Relaxed structures from a DFT study of N2H4 adsorbed on hydroxylated monoclinic HfO2(-111), with 2.3 terminal OH and 2.3 bridging OH per nm²

They can include metastable forms and reference structures, such as a clean host or a free molecule. Learned potentials proposed many of the starting structures, and made any amorphous part.

A slab (H16Hf36N2O78), relaxed in r2SCAN+rVV10 with the first 45 atoms held:
132
Lattice="11.8704 0 0 -4.9449 11.0328 0 0 0 28" pbc="T T F"
H 5.751 0.775 5.004
H 0.148 4.439 5
H 6.411 8.122 5.001
O 6.536 0.742 5.556
O 0.933 4.409 5.553
O 7.196 8.091 5.554
H 7.313 2.317 5.789
H 1.708 5.995 5.787
H -3.897 9.674 5.787
O 7.827 3.063 6.194
O 2.221 6.74 6.193
O -3.384 10.418 6.194
O 10.59 0.437 6.717
O 4.985 4.115 6.717
O -0.62 7.793 6.717
O 4.18 0.523 6.891
O -1.425 4.201 6.891
O 4.84 7.878 6.891
O 1.743 1.992 7.309
Hf 9.5 2.307 7.263
O 8.008 5.67 7.308
Hf 3.895 5.984 7.263
O 2.403 9.348 7.307
Hf -1.71 9.662 7.263
Hf 6.26 0.164 7.485
O 8.253 0.694 7.528
Hf 3.756 2.563 7.468
Hf 0.655 3.841 7.484
O 2.648 4.372 7.528
Hf -1.849 6.241 7.467
Hf 6.92 7.519 7.484
O -2.957 8.05 7.527
Hf 4.416 9.918 7.467
Hf 0.508 0.409 7.787
Hf 6.774 4.087 7.787
Hf 1.168 7.764 7.787
O 5.817 2.115 8.188
O 0.213 5.793 8.187
O 6.478 9.47 8.187
O -0.555 2.245 8.378
O 5.71 5.923 8.378
O 0.104 9.6 8.378
O 8.502 3.201 8.729
O 2.897 6.879 8.728
O -2.708 10.556 8.728
O 3.695 2.772 9.438
O -1.901 6.444 9.435
O 4.359 10.127 9.434
O 6.611 0.152 9.792
O 1.016 3.825 9.797
O 7.274 7.503 9.782
O 0.204 0.3 9.939
O 6.472 3.979 9.941
O 0.867 7.651 9.941
Hf 5.474 1.989 10.317
Hf -0.105 5.65 10.298
Hf 6.149 9.332 10.294
Hf -0.264 2.281 10.546
Hf 5.998 5.956 10.543
Hf 0.393 9.634 10.541
O 4.22 0.408 10.615
O -1.379 4.092 10.612
O 4.881 7.771 10.609
O 9.625 1.683 10.678
Hf 8.514 3.495 10.747
O 4.025 5.362 10.691
O -1.585 9.033 10.676
Hf 2.904 7.171 10.751
Hf -2.702 10.847 10.75
Hf 8.357 0.12 10.983
Hf 2.778 3.785 11.018
Hf -2.847 7.473 10.981
O 1.764 1.791 11.365
O 8.041 5.473 11.35
O 2.43 9.154 11.351
O 7.238 1.955 11.513
O 1.636 5.623 11.521
O -3.98 9.3 11.501
O 5.205 10.361 11.849
O 4.542 2.981 11.872
O -1.052 6.676 11.853
O -0.289 2.541 12.581
O 6.011 6.256 12.565
O 0.383 9.891 12.574
O 8.814 3.532 12.916
O 3.188 7.227 12.917
O -2.418 10.859 12.906
O 2.423 3.648 13.124
O -3.175 7.342 13.083
O 3.077 11.022 13.088
Hf 1.462 1.671 13.51
Hf 7.741 5.366 13.494
Hf 2.128 9.043 13.505
O 6.256 8.761 13.749
O 5.593 1.394 13.787
Hf 7.582 1.946 13.778
O -0.007 5.075 13.777
Hf 1.989 5.612 13.815
Hf -1.11 6.892 13.815
Hf -3.623 9.281 13.802
Hf 5.149 10.576 13.81
Hf 4.469 3.222 13.92
O 0.235 0.096 14.013
Hf -1.259 3.471 14.044
O 6.514 3.795 13.958
Hf 4.998 7.167 14.012
O 0.902 7.456 14.014
Hf -0.612 10.82 14.026
O 9.643 1.574 14.418
O 4.072 5.287 14.356
O -1.547 8.925 14.416
O 3.223 1.594 14.579
O -2.349 5.346 14.578
O 3.919 9.034 14.573
O 0.414 2.711 15.11
O 6.662 6.386 15.111
O 1.072 10.069 15.11
H 0.942 3.452 15.505
H 7.183 7.141 15.502
H 1.584 10.809 15.508
O 1.776 4.996 15.741
O 7.966 8.67 15.729
O 7.293 1.468 15.771
N 4.9 3.087 16.237
H 8.113 1.413 16.27
H 5.719 2.462 16.286
H 5.646 4.931 16.326
H 2.581 4.977 16.271
H -3.105 8.621 16.26
H 4.112 2.617 16.67
N 5.127 4.32 16.954
H 5.733 4.127 17.747
